Relaxed structures from a DFT study of these cases:
- a single Ru adatom on bare rutile TiO2(110)
- a 2-atom Ru cluster on bare rutile TiO2(110)
- a 3-atom Ru cluster on bare rutile TiO2(110)
- a 4-atom Ru cluster on bare rutile TiO2(110)
- a 5-atom Ru cluster on bare rutile TiO2(110)
- a 6-atom Ru cluster on bare rutile TiO2(110)

They can include metastable forms and reference structures, such as a clean host or a free molecule. Learned potentials proposed many of the starting structures, and made any amorphous part.

A slab (H12O78Ru2Ti36), relaxed in rev-vdW-DF2 with the first 54 atoms held:
128
Lattice="10.9719 0 0 3.3121 10.4601 0 0 0 28.6" pbc="T T F"
H 0.693 0.504 2
H 3.074 2.247 2
H 5.455 3.991 2
H 7.836 5.734 2
H 10.216 7.477 2
H 12.597 9.221 2
H 6.2 1.511 2.433
O 2.484 1.582 2.391
O 4.865 3.325 2.391
H 8.581 3.255 2.433
H 10.962 4.998 2.433
O 7.245 5.068 2.391
H 2.371 6.741 2.433
O 9.626 6.812 2.391
H 4.751 8.485 2.433
O 12.007 8.555 2.391
H 7.132 10.228 2.433
O 3.415 10.298 2.391
O 6.676 0.872 3.001
O 9.057 2.615 3.001
O 11.438 4.358 3.001
O 2.846 6.102 3.001
O 5.227 7.845 3.001
O 7.608 9.588 3.001
Ti 0 0 4.27
Ti 5.486 0 4.27
O 9.032 0.152 4.27
O 4.321 1.591 4.27
Ti 2.381 1.743 4.27
Ti 7.867 1.743 4.27
O 11.413 1.895 4.27
O 6.701 3.335 4.27
Ti 4.761 3.487 4.27
Ti 10.247 3.487 4.27
O 2.821 3.639 4.27
O 9.082 5.078 4.27
Ti 1.656 5.23 4.27
Ti 7.142 5.23 4.27
O 5.202 5.382 4.27
O 11.463 6.822 4.27
Ti 4.037 6.973 4.27
Ti 9.523 6.973 4.27
O 7.583 7.125 4.27
O 2.871 8.565 4.27
Ti 6.417 8.717 4.27
Ti 11.903 8.717 4.27
O 9.964 8.869 4.27
O 5.252 10.308 4.27
O 6.676 0.872 5.538
O 9.057 2.615 5.538
O 11.438 4.358 5.538
O 2.846 6.102 5.538
O 5.227 7.845 5.538
O 7.608 9.588 5.538
O 2.4 1.733 6.318
O 4.79 3.483 6.31
O 7.184 5.239 6.322
O 9.519 6.949 6.323
O 11.914 8.701 6.31
O 3.332 10.451 6.318
Ti 1.213 0.859 7.482
O 11.025 2.436 7.542
Ti 3.632 2.623 7.456
Ti 6.04 4.406 7.492
Ti 10.659 7.789 7.492
Ti 13.086 9.546 7.457
O 8.637 0.695 7.555
O 4.75 1.038 7.568
Ti 9.066 2.591 7.615
O 7.133 2.762 7.585
O 2.434 4.186 7.554
Ti 11.468 4.35 7.615
O 9.514 4.5 7.61
O 4.799 5.937 7.58
O 11.89 6.245 7.585
O 7.181 7.686 7.608
O 3.28 7.996 7.568
O 9.567 9.429 7.581
O 5.668 9.751 7.558
Ti 6.696 0.861 7.747
Ti 2.862 6.088 7.747
Ti 8.352 6.093 7.685
Ti 5.234 7.836 7.669
Ti 7.625 9.588 7.669
O 2.392 1.733 8.889
O 4.749 3.461 8.872
O 7.119 5.196 8.86
O 9.576 6.995 8.861
O 11.946 8.731 8.872
O 3.332 10.456 8.889
O 9.105 2.514 9.546
O 11.53 4.29 9.546
O 6.7 0.865 9.608
O 2.857 6.086 9.608
O 5.164 7.894 9.553
O 7.591 9.672 9.553
O 9.1 5.066 10.632
O 7.569 7.158 10.636
Ti 2.416 1.735 10.679
Ti 4.754 3.465 10.66
Ti 11.939 8.726 10.66
Ti 3.322 10.434 10.679
Ti 10.339 3.373 10.759
Ti 7.109 5.182 10.86
Ti 9.592 6.999 10.861
Ti 6.379 8.78 10.893
O 6.623 3.3 10.993
O 5.169 5.294 10.977
O 11.532 6.894 10.993
O 10.069 8.883 10.977
O 9.109 0.141 11.07
O 4.287 1.585 11.063
Ti 7.88 1.747 11.097
O 11.459 1.845 11.06
O 2.821 3.571 11.07
Ti 1.66 5.226 11.097
Ti 4.059 6.951 11.086
O 2.9 8.604 11.063
O 5.235 10.344 11.08
Ti 8.824 10.44 11.086
O 9.019 2.83 12.122
O 11.255 4.468 12.122
O 5.421 7.7 12.116
O 7.699 9.368 12.117
O 6.697 0.861 12.172
O 2.862 6.087 12.172
Ru 9.162 4.981 12.588
Ru 7.769 6.884 12.583

A slab (H12O78Ru3Ti36, net moment 2 μB), relaxed in r2SCAN+rVV10 with the first 54 atoms held:
129
Lattice="10.9719 0 0 3.3121 10.4601 0 0 0 28.6" pbc="T T F"
H 0.693 0.504 2
H 3.074 2.247 2
H 5.455 3.991 2
H 7.836 5.734 2
H 10.216 7.477 2
H 12.597 9.221 2
H 6.2 1.511 2.433
O 2.484 1.582 2.391
O 4.865 3.325 2.391
H 8.581 3.255 2.433
H 10.962 4.998 2.433
O 7.245 5.068 2.391
H 2.371 6.741 2.433
O 9.626 6.812 2.391
H 4.751 8.485 2.433
O 12.007 8.555 2.391
H 7.132 10.228 2.433
O 3.415 10.298 2.391
O 6.676 0.872 3.001
O 9.057 2.615 3.001
O 11.438 4.358 3.001
O 2.846 6.102 3.001
O 5.227 7.845 3.001
O 7.608 9.588 3.001
Ti 0 0 4.27
Ti 5.486 0 4.27
O 9.032 0.152 4.27
O 4.321 1.591 4.27
Ti 2.381 1.743 4.27
Ti 7.867 1.743 4.27
O 11.413 1.895 4.27
O 6.701 3.335 4.27
Ti 4.761 3.487 4.27
Ti 10.247 3.487 4.27
O 2.821 3.639 4.27
O 9.082 5.078 4.27
Ti 1.656 5.23 4.27
Ti 7.142 5.23 4.27
O 5.202 5.382 4.27
O 11.463 6.822 4.27
Ti 4.037 6.973 4.27
Ti 9.523 6.973 4.27
O 7.583 7.125 4.27
O 2.871 8.565 4.27
Ti 6.417 8.717 4.27
Ti 11.903 8.717 4.27
O 9.964 8.869 4.27
O 5.252 10.308 4.27
O 6.676 0.872 5.538
O 9.057 2.615 5.538
O 11.438 4.358 5.538
O 2.846 6.102 5.538
O 5.227 7.845 5.538
O 7.608 9.588 5.538
O 2.427 1.739 6.296
O 4.773 3.444 6.3
O 7.161 5.202 6.291
O 9.55 6.952 6.3
O 11.932 8.696 6.3
O 3.351 10.436 6.29
Ti 8.348 6.023 7.43
Ti 13.183 9.556 7.435
O 8.653 0.697 7.507
Ti 1.29 0.899 7.465
O 11.02 2.443 7.532
Ti 5.918 4.271 7.479
O 4.81 5.938 7.518
O 7.194 7.663 7.515
Ti 10.752 7.811 7.453
O 9.581 9.399 7.518
Ti 6.716 0.83 7.626
O 4.765 1.01 7.6
Ti 3.605 2.593 7.638
Ti 9.09 2.558 7.643
O 7.133 2.756 7.582
O 2.416 4.188 7.563
O 9.493 4.504 7.556
O 11.889 6.259 7.559
Ti 5.285 7.804 7.645
O 3.305 8.002 7.567
Ti 7.633 9.556 7.63
O 5.682 9.717 7.57
Ti 11.46 4.338 7.67
Ti 2.885 6.069 7.662
O 10.947 0.003 8.829
O 2.378 1.689 8.805
O 4.765 3.549 8.813
O 7.152 5.268 8.828
O 9.548 6.96 8.846
O 11.92 8.706 8.844
O 6.81 0.754 9.51
O 9.115 2.562 9.54
O 11.414 4.371 9.527
O 2.88 6.111 9.531
O 7.682 9.462 9.514
O 5.288 7.769 9.556
Ti 10.952 0.004 10.612
O 4.446 1.504 10.575
Ti 7.184 5.229 10.609
Ti 9.575 6.906 10.625
Ti 11.962 8.673 10.625
O 2.729 3.538 10.687
Ti 2.475 1.534 10.788
Ti 4.852 3.44 10.832
Ti 8.921 10.318 10.837
O 6.802 3.376 10.854
Ti 1.679 5.227 10.916
O 5.168 10.195 10.875
O 9.05 0.055 11.02
Ti 7.868 1.714 10.994
O 11.416 1.787 11.013
Ti 10.216 3.413 10.965
O 9.099 5.087 10.965
O 11.49 6.823 10.981
Ti 4.122 7.01 10.969
O 7.696 7.099 11.024
O 2.864 8.546 10.98
Ti 6.477 8.686 11.016
O 10.043 8.769 11.031
O 5.359 5.389 11.095
O 7.566 9.793 12.046
O 6.567 0.942 12.054
O 9.067 2.58 12.08
O 11.436 4.338 12.112
O 2.989 5.947 12.09
O 5.274 7.844 12.1
Ru 4.33 1.755 12.531
Ru 2.118 3.135 12.528
Ru 4.175 4.296 12.94

A slab (H12O78Ru3Ti36, net moment 2 μB), relaxed in r2SCAN+rVV10 with the first 54 atoms held:
129
Lattice="10.9719 0 0 3.3121 10.4601 0 0 0 28.6" pbc="T T F"
H 0.693 0.504 2
H 3.074 2.247 2
H 5.455 3.991 2
H 7.836 5.734 2
H 10.216 7.477 2
H 12.597 9.221 2
H 6.2 1.511 2.433
O 2.484 1.582 2.391
O 4.865 3.325 2.391
H 8.581 3.255 2.433
H 10.962 4.998 2.433
O 7.245 5.068 2.391
H 2.371 6.741 2.433
O 9.626 6.812 2.391
H 4.751 8.485 2.433
O 12.007 8.555 2.391
H 7.132 10.228 2.433
O 3.415 10.298 2.391
O 6.676 0.872 3.001
O 9.057 2.615 3.001
O 11.438 4.358 3.001
O 2.846 6.102 3.001
O 5.227 7.845 3.001
O 7.608 9.588 3.001
Ti 0 0 4.27
Ti 5.486 0 4.27
O 9.032 0.152 4.27
O 4.321 1.591 4.27
Ti 2.381 1.743 4.27
Ti 7.867 1.743 4.27
O 11.413 1.895 4.27
O 6.701 3.335 4.27
Ti 4.761 3.487 4.27
Ti 10.247 3.487 4.27
O 2.821 3.639 4.27
O 9.082 5.078 4.27
Ti 1.656 5.23 4.27
Ti 7.142 5.23 4.27
O 5.202 5.382 4.27
O 11.463 6.822 4.27
Ti 4.037 6.973 4.27
Ti 9.523 6.973 4.27
O 7.583 7.125 4.27
O 2.871 8.565 4.27
Ti 6.417 8.717 4.27
Ti 11.903 8.717 4.27
O 9.964 8.869 4.27
O 5.252 10.308 4.27
O 6.676 0.872 5.538
O 9.057 2.615 5.538
O 11.438 4.358 5.538
O 2.846 6.102 5.538
O 5.227 7.845 5.538
O 7.608 9.588 5.538
O 2.399 1.711 6.289
O 4.79 3.467 6.296
O 7.17 5.211 6.296
O 9.566 6.965 6.293
O 11.951 8.709 6.316
O 3.316 10.426 6.307
Ti 3.579 2.551 7.425
Ti 8.409 6.101 7.421
Ti 1.136 0.803 7.468
O 11.022 2.451 7.545
O 2.427 4.169 7.507
Ti 6.01 4.301 7.455
O 4.819 5.914 7.51
O 7.205 7.67 7.506
Ti 10.825 7.87 7.504
O 9.56 9.418 7.54
O 8.633 0.707 7.562
Ti 6.713 0.813 7.626
O 4.742 1.019 7.561
O 7.118 2.768 7.553
O 9.515 4.519 7.557
Ti 2.889 6.049 7.597
O 11.899 6.246 7.579
Ti 5.271 7.808 7.588
O 3.309 7.975 7.599
O 5.678 9.725 7.57
Ti 9.091 2.594 7.682
Ti 11.467 4.341 7.674
Ti 13.118 9.543 7.669
Ti 7.616 9.567 7.685
O 0.031 0.029 8.832
O 2.413 1.763 8.818
O 4.782 3.48 8.84
O 7.164 5.219 8.841
O 9.511 6.966 8.834
O 11.871 8.722 8.848
O 6.683 0.859 9.527
O 9.057 2.642 9.525
O 2.911 5.945 9.5
O 5.368 7.735 9.49
O 11.476 4.326 9.553
O 7.624 9.537 9.552
O 2.951 8.474 10.498
Ti 2.405 1.768 10.596
Ti 4.797 3.427 10.62
Ti 7.209 5.192 10.62
Ti 9.523 6.979 10.615
Ti 4.173 6.838 10.71
O 9.08 0.156 10.819
Ti 3.45 10.379 10.813
O 4.337 1.61 10.943
Ti 7.814 1.732 10.904
O 11.519 1.874 10.915
O 11.41 6.772 10.93
Ti 11.959 8.614 10.931
O 5.348 10.364 10.91
O 6.714 3.349 10.984
Ti 10.324 3.491 10.988
O 2.917 3.608 11.017
O 9.078 5.066 10.979
Ti 1.713 5.227 11.015
O 5.28 5.3 10.999
O 7.606 7.038 11.028
Ti 6.45 8.694 11.023
O 9.949 8.771 10.979
Ti 8.816 10.409 10.996
O 2.844 6.277 12.035
O 5.04 7.95 12.015
O 6.696 0.843 12.06
O 9.159 2.487 12.116
O 11.486 4.333 12.088
O 7.617 9.554 12.099
Ru 2.862 8.477 12.513
Ru 9.569 0.523 12.708
Ru 11.885 9.1 13.598

A slab (H12O78Ru3Ti36, net moment 4 μB), relaxed in r2SCAN+rVV10 with the first 54 atoms held:
129
Lattice="10.9719 0 0 3.3121 10.4601 0 0 0 28.6" pbc="T T F"
H 0.693 0.504 2
H 3.074 2.247 2
H 5.455 3.991 2
H 7.836 5.734 2
H 10.216 7.477 2
H 12.597 9.221 2
H 6.2 1.511 2.433
O 2.484 1.582 2.391
O 4.865 3.325 2.391
H 8.581 3.255 2.433
H 10.962 4.998 2.433
O 7.245 5.068 2.391
H 2.371 6.741 2.433
O 9.626 6.812 2.391
H 4.751 8.485 2.433
O 12.007 8.555 2.391
H 7.132 10.228 2.433
O 3.415 10.298 2.391
O 6.676 0.872 3.001
O 9.057 2.615 3.001
O 11.438 4.358 3.001
O 2.846 6.102 3.001
O 5.227 7.845 3.001
O 7.608 9.588 3.001
Ti 0 0 4.27
Ti 5.486 0 4.27
O 9.032 0.152 4.27
O 4.321 1.591 4.27
Ti 2.381 1.743 4.27
Ti 7.867 1.743 4.27
O 11.413 1.895 4.27
O 6.701 3.335 4.27
Ti 4.761 3.487 4.27
Ti 10.247 3.487 4.27
O 2.821 3.639 4.27
O 9.082 5.078 4.27
Ti 1.656 5.23 4.27
Ti 7.142 5.23 4.27
O 5.202 5.382 4.27
O 11.463 6.822 4.27
Ti 4.037 6.973 4.27
Ti 9.523 6.973 4.27
O 7.583 7.125 4.27
O 2.871 8.565 4.27
Ti 6.417 8.717 4.27
Ti 11.903 8.717 4.27
O 9.964 8.869 4.27
O 5.252 10.308 4.27
O 6.676 0.872 5.538
O 9.057 2.615 5.538
O 11.438 4.358 5.538
O 2.846 6.102 5.538
O 5.227 7.845 5.538
O 7.608 9.588 5.538
O 2.402 1.733 6.301
O 4.779 3.474 6.301
O 7.162 5.22 6.287
O 9.571 6.98 6.298
O 11.9 8.685 6.299
O 3.331 10.449 6.288
Ti 1.182 0.831 7.437
Ti 6.009 4.367 7.437
O 8.633 0.715 7.54
O 4.737 1.034 7.537
O 11.012 2.432 7.53
Ti 3.6 2.592 7.463
O 7.127 2.777 7.54
O 2.433 4.18 7.524
O 4.822 5.934 7.53
Ti 8.427 6.143 7.46
O 7.177 7.683 7.539
Ti 13.042 9.524 7.462
O 5.667 9.741 7.541
Ti 6.702 0.856 7.62
Ti 11.46 4.323 7.628
O 9.512 4.498 7.554
Ti 2.883 6.077 7.627
O 11.899 6.238 7.587
O 3.306 7.988 7.554
O 9.56 9.431 7.581
Ti 7.625 9.567 7.62
Ti 9.069 2.61 7.66
Ti 5.239 7.84 7.66
Ti 10.753 7.807 7.672
O 0.044 0.005 8.829
O 7.138 5.2 8.828
O 9.48 6.939 8.801
O 11.964 8.757 8.802
O 2.393 1.749 8.851
O 4.766 3.487 8.851
O 6.66 0.945 9.513
O 11.482 4.25 9.518
O 2.947 6.035 9.518
O 7.554 9.634 9.513
O 9.075 2.6 9.557
O 5.247 7.831 9.557
O 11.489 6.797 10.441
Ti 2.365 1.771 10.637
Ti 4.753 3.519 10.637
Ti 7.156 5.198 10.611
O 9.958 8.89 10.603
Ti 3.351 10.447 10.611
Ti 5.422 0.101 10.807
Ti 12.606 5.273 10.791
Ti 9.553 6.942 10.837
Ti 11.937 8.687 10.838
O 9.135 0.145 10.916
O 7.57 7.034 10.915
O 4.293 1.642 11.017
Ti 7.881 1.692 11.014
O 11.468 1.877 11.022
O 6.647 3.323 11.003
Ti 10.217 3.427 10.977
O 2.843 3.622 10.998
O 9.001 5.028 10.96
O 5.215 5.333 11.021
Ti 4.116 6.994 10.976
O 2.956 8.636 10.959
Ti 6.475 8.697 11.015
O 5.293 10.365 11.004
O 6.76 0.616 12.05
O 9.059 2.586 12.094
O 11.342 4.546 12.074
O 2.708 6.259 12.074
O 5.266 7.843 12.094
O 7.839 9.439 12.05
Ru 10.08 8.724 12.543
Ru 10.531 6.2 13.089
Ru 12.349 7.527 13.089

A slab (H12O78Ru3Ti36, net moment 6 μB), relaxed in r2SCAN+rVV10 with the first 54 atoms held:
129
Lattice="10.9719 0 0 3.3121 10.4601 0 0 0 28.6" pbc="T T F"
H 0.693 0.504 2
H 3.074 2.247 2
H 5.455 3.991 2
H 7.836 5.734 2
H 10.216 7.477 2
H 12.597 9.221 2
H 6.2 1.511 2.433
O 2.484 1.582 2.391
O 4.865 3.325 2.391
H 8.581 3.255 2.433
H 10.962 4.998 2.433
O 7.245 5.068 2.391
H 2.371 6.741 2.433
O 9.626 6.812 2.391
H 4.751 8.485 2.433
O 12.007 8.555 2.391
H 7.132 10.228 2.433
O 3.415 10.298 2.391
O 6.676 0.872 3.001
O 9.057 2.615 3.001
O 11.438 4.358 3.001
O 2.846 6.102 3.001
O 5.227 7.845 3.001
O 7.608 9.588 3.001
Ti 0 0 4.27
Ti 5.486 0 4.27
O 9.032 0.152 4.27
O 4.321 1.591 4.27
Ti 2.381 1.743 4.27
Ti 7.867 1.743 4.27
O 11.413 1.895 4.27
O 6.701 3.335 4.27
Ti 4.761 3.487 4.27
Ti 10.247 3.487 4.27
O 2.821 3.639 4.27
O 9.082 5.078 4.27
Ti 1.656 5.23 4.27
Ti 7.142 5.23 4.27
O 5.202 5.382 4.27
O 11.463 6.822 4.27
Ti 4.037 6.973 4.27
Ti 9.523 6.973 4.27
O 7.583 7.125 4.27
O 2.871 8.565 4.27
Ti 6.417 8.717 4.27
Ti 11.903 8.717 4.27
O 9.964 8.869 4.27
O 5.252 10.308 4.27
O 6.676 0.872 5.538
O 9.057 2.615 5.538
O 11.438 4.358 5.538
O 2.846 6.102 5.538
O 5.227 7.845 5.538
O 7.608 9.588 5.538
O 2.396 1.729 6.299
O 4.778 3.474 6.304
O 7.159 5.216 6.292
O 9.564 6.975 6.293
O 11.933 8.709 6.316
O 3.319 10.435 6.304
Ti 1.189 0.797 7.433
Ti 8.414 6.086 7.41
O 4.734 1.026 7.548
O 11.018 2.442 7.544
Ti 3.593 2.57 7.457
O 7.118 2.775 7.539
O 2.427 4.176 7.539
Ti 6.009 4.311 7.46
O 9.508 4.516 7.539
O 4.814 5.923 7.529
O 7.196 7.674 7.529
Ti 10.803 7.864 7.543
O 8.638 0.709 7.56
Ti 9.108 2.574 7.617
O 11.889 6.245 7.574
Ti 5.271 7.795 7.617
O 3.306 7.993 7.575
O 9.566 9.419 7.56
Ti 13.101 9.509 7.592
O 5.676 9.739 7.556
Ti 6.702 0.841 7.655
Ti 11.466 4.341 7.684
Ti 2.878 6.061 7.655
Ti 7.628 9.563 7.684
O 0.042 0.015 8.837
O 2.407 1.746 8.848
O 4.774 3.48 8.844
O 7.152 5.22 8.834
O 9.508 6.948 8.811
O 11.918 8.705 8.851
O 6.658 0.891 9.514
O 9.061 2.643 9.504
O 11.466 4.327 9.547
O 2.892 6.036 9.518
O 5.289 7.797 9.507
O 7.619 9.583 9.546
Ti 2.406 1.739 10.631
Ti 4.766 3.467 10.631
Ti 7.171 5.227 10.618
Ti 9.521 6.95 10.601
Ti 0.042 0.006 10.664
O 9.113 0.195 10.822
O 2.962 8.596 10.817
Ti 7.891 1.837 10.852
O 11.376 6.766 10.894
Ti 4.157 6.934 10.853
Ti 11.867 8.665 10.94
O 9.909 8.769 10.901
O 4.338 1.627 10.992
O 11.493 1.873 10.969
O 6.678 3.36 10.979
Ti 10.289 3.486 11.022
O 2.884 3.61 11
O 9.045 5.076 10.963
Ti 1.671 5.229 11.002
O 5.245 5.319 10.99
O 7.595 7.057 10.972
Ti 6.452 8.724 11.023
O 5.282 10.357 10.959
Ti 8.824 10.443 11
O 9.077 2.563 12.05
O 6.837 0.756 12.067
O 11.465 4.36 12.092
O 2.807 6.258 12.069
O 5.205 7.851 12.052
O 7.64 9.585 12.091
Ru 13.396 8.26 12.888
Ru 11.942 10.244 12.891
Ru 11.751 8.575 14.52

A slab (H12O78Ru3Ti36, net moment 4 μB), relaxed in PBEsol with the first 54 atoms held:
129
Lattice="10.9719 0 0 3.3121 10.4601 0 0 0 28.6" pbc="T T F"
H 0.693 0.504 2
H 3.074 2.247 2
H 5.455 3.991 2
H 7.836 5.734 2
H 10.216 7.477 2
H 12.597 9.221 2
H 6.2 1.511 2.433
O 2.484 1.582 2.391
O 4.865 3.325 2.391
H 8.581 3.255 2.433
H 10.962 4.998 2.433
O 7.245 5.068 2.391
H 2.371 6.741 2.433
O 9.626 6.812 2.391
H 4.751 8.485 2.433
O 12.007 8.555 2.391
H 7.132 10.228 2.433
O 3.415 10.298 2.391
O 6.676 0.872 3.001
O 9.057 2.615 3.001
O 11.438 4.358 3.001
O 2.846 6.102 3.001
O 5.227 7.845 3.001
O 7.608 9.588 3.001
Ti 0 0 4.27
Ti 5.486 0 4.27
O 9.032 0.152 4.27
O 4.321 1.591 4.27
Ti 2.381 1.743 4.27
Ti 7.867 1.743 4.27
O 11.413 1.895 4.27
O 6.701 3.335 4.27
Ti 4.761 3.487 4.27
Ti 10.247 3.487 4.27
O 2.821 3.639 4.27
O 9.082 5.078 4.27
Ti 1.656 5.23 4.27
Ti 7.142 5.23 4.27
O 5.202 5.382 4.27
O 11.463 6.822 4.27
Ti 4.037 6.973 4.27
Ti 9.523 6.973 4.27
O 7.583 7.125 4.27
O 2.871 8.565 4.27
Ti 6.417 8.717 4.27
Ti 11.903 8.717 4.27
O 9.964 8.869 4.27
O 5.252 10.308 4.27
O 6.676 0.872 5.538
O 9.057 2.615 5.538
O 11.438 4.358 5.538
O 2.846 6.102 5.538
O 5.227 7.845 5.538
O 7.608 9.588 5.538
O 2.402 1.736 6.306
O 4.779 3.476 6.306
O 7.157 5.218 6.288
O 9.58 6.984 6.299
O 11.895 8.68 6.3
O 3.336 10.455 6.288
Ti 1.196 0.818 7.445
Ti 6.02 4.351 7.445
Ti 8.436 6.133 7.444
Ti 13.052 9.512 7.445
O 8.634 0.719 7.538
O 4.739 1.032 7.536
O 11.01 2.435 7.534
Ti 3.614 2.576 7.466
O 7.127 2.775 7.542
O 2.431 4.184 7.526
O 9.512 4.497 7.549
O 4.821 5.937 7.534
O 7.175 7.684 7.538
O 3.308 7.988 7.549
O 5.67 9.741 7.542
Ti 6.712 0.844 7.623
Ti 11.47 4.309 7.627
Ti 2.895 6.064 7.626
O 11.9 6.237 7.588
O 9.561 9.431 7.587
Ti 7.635 9.554 7.623
Ti 9.076 2.606 7.661
Ti 5.241 7.832 7.66
Ti 10.769 7.788 7.692
O 0.049 0.006 8.83
O 7.137 5.197 8.829
O 9.468 6.931 8.794
O 11.976 8.767 8.795
O 2.395 1.753 8.856
O 4.763 3.487 8.856
O 6.657 0.95 9.515
O 11.48 4.254 9.522
O 2.945 6.038 9.522
O 7.551 9.638 9.516
O 9.075 2.606 9.561
O 5.243 7.833 9.561
O 11.483 6.808 10.396
Ti 2.364 1.78 10.644
Ti 4.745 3.524 10.644
Ti 7.151 5.198 10.612
O 9.954 8.895 10.573
Ti 3.355 10.452 10.612
Ti 5.42 0.105 10.81
Ti 12.592 5.295 10.773
Ti 9.547 6.943 10.82
Ti 11.939 8.696 10.82
O 9.14 0.154 10.908
O 7.562 7.034 10.908
O 4.292 1.645 11.034
Ti 7.877 1.691 11.013
O 11.469 1.884 11.034
O 6.641 3.321 11.012
Ti 10.208 3.426 10.977
O 2.84 3.628 11.007
O 8.992 5.029 10.971
O 5.209 5.335 11.034
Ti 4.123 7.004 10.976
O 2.959 8.646 10.972
Ti 6.48 8.703 11.014
O 5.298 10.372 11.012
O 6.777 0.584 12.049
O 7.864 9.416 12.049
O 9.054 2.584 12.093
O 11.321 4.575 12.079
O 2.688 6.287 12.079
O 5.271 7.849 12.093
Ru 10.091 8.711 12.499
Ru 10.537 6.202 13.043
Ru 12.349 7.527 13.041

A slab (H12O78Ru3Ti36, net moment 4 μB), relaxed in rev-vdW-DF2 with the first 54 atoms held:
129
Lattice="10.9719 0 0 3.3121 10.4601 0 0 0 28.6" pbc="T T F"
H 0.693 0.504 2
H 3.074 2.247 2
H 5.455 3.991 2
H 7.836 5.734 2
H 10.216 7.477 2
H 12.597 9.221 2
H 6.2 1.511 2.433
O 2.484 1.582 2.391
O 4.865 3.325 2.391
H 8.581 3.255 2.433
H 10.962 4.998 2.433
O 7.245 5.068 2.391
H 2.371 6.741 2.433
O 9.626 6.812 2.391
H 4.751 8.485 2.433
O 12.007 8.555 2.391
H 7.132 10.228 2.433
O 3.415 10.298 2.391
O 6.676 0.872 3.001
O 9.057 2.615 3.001
O 11.438 4.358 3.001
O 2.846 6.102 3.001
O 5.227 7.845 3.001
O 7.608 9.588 3.001
Ti 0 0 4.27
Ti 5.486 0 4.27
O 9.032 0.152 4.27
O 4.321 1.591 4.27
Ti 2.381 1.743 4.27
Ti 7.867 1.743 4.27
O 11.413 1.895 4.27
O 6.701 3.335 4.27
Ti 4.761 3.487 4.27
Ti 10.247 3.487 4.27
O 2.821 3.639 4.27
O 9.082 5.078 4.27
Ti 1.656 5.23 4.27
Ti 7.142 5.23 4.27
O 5.202 5.382 4.27
O 11.463 6.822 4.27
Ti 4.037 6.973 4.27
Ti 9.523 6.973 4.27
O 7.583 7.125 4.27
O 2.871 8.565 4.27
Ti 6.417 8.717 4.27
Ti 11.903 8.717 4.27
O 9.964 8.869 4.27
O 5.252 10.308 4.27
O 6.676 0.872 5.538
O 9.057 2.615 5.538
O 11.438 4.358 5.538
O 2.846 6.102 5.538
O 5.227 7.845 5.538
O 7.608 9.588 5.538
O 2.405 1.732 6.318
O 4.781 3.472 6.318
O 7.163 5.218 6.302
O 9.574 6.983 6.314
O 11.897 8.685 6.316
O 3.334 10.449 6.303
Ti 1.175 0.841 7.46
Ti 3.593 2.605 7.488
O 2.433 4.18 7.543
Ti 6.004 4.378 7.46
O 4.821 5.932 7.55
Ti 8.426 6.15 7.478
Ti 13.038 9.527 7.48
O 8.635 0.716 7.561
O 4.74 1.031 7.561
O 11.014 2.434 7.55
O 7.129 2.774 7.569
O 9.511 4.499 7.577
Ti 2.877 6.087 7.65
O 11.899 6.239 7.609
O 7.177 7.682 7.561
O 3.306 7.989 7.577
O 9.562 9.429 7.605
O 5.669 9.739 7.57
Ti 6.695 0.865 7.651
Ti 9.066 2.609 7.697
Ti 11.454 4.333 7.65
Ti 5.242 7.843 7.697
Ti 10.743 7.824 7.706
Ti 7.619 9.576 7.651
O 9.477 6.939 8.837
O 11.966 8.761 8.838
O 0.045 0.011 8.863
O 2.395 1.75 8.891
O 4.765 3.485 8.891
O 7.133 5.201 8.863
O 6.661 0.939 9.555
O 9.084 2.597 9.6
O 11.486 4.249 9.555
O 2.948 6.031 9.555
O 5.248 7.822 9.599
O 7.56 9.631 9.556
O 11.49 6.797 10.477
Ti 2.371 1.766 10.685
Ti 4.756 3.512 10.685
Ti 7.154 5.204 10.652
O 9.958 8.89 10.657
Ti 3.348 10.451 10.652
Ti 12.615 5.262 10.823
Ti 5.429 0.092 10.866
Ti 9.564 6.929 10.885
Ti 11.947 8.675 10.886
O 9.135 0.144 10.966
Ti 10.217 3.422 11.032
O 9.002 5.02 10.999
Ti 4.122 6.993 11.031
O 7.572 7.034 10.965
O 2.964 8.633 11
O 4.296 1.639 11.082
Ti 7.877 1.691 11.073
O 11.473 1.878 11.085
O 6.652 3.317 11.055
O 2.843 3.623 11.059
O 5.213 5.329 11.085
Ti 6.479 8.701 11.074
O 5.298 10.359 11.056
O 6.767 0.611 12.119
O 11.336 4.562 12.139
O 2.696 6.269 12.139
O 7.843 9.431 12.12
O 9.061 2.584 12.161
O 5.268 7.841 12.161
Ru 10.101 8.694 12.602
Ru 10.537 6.184 13.155
Ru 12.363 7.519 13.154
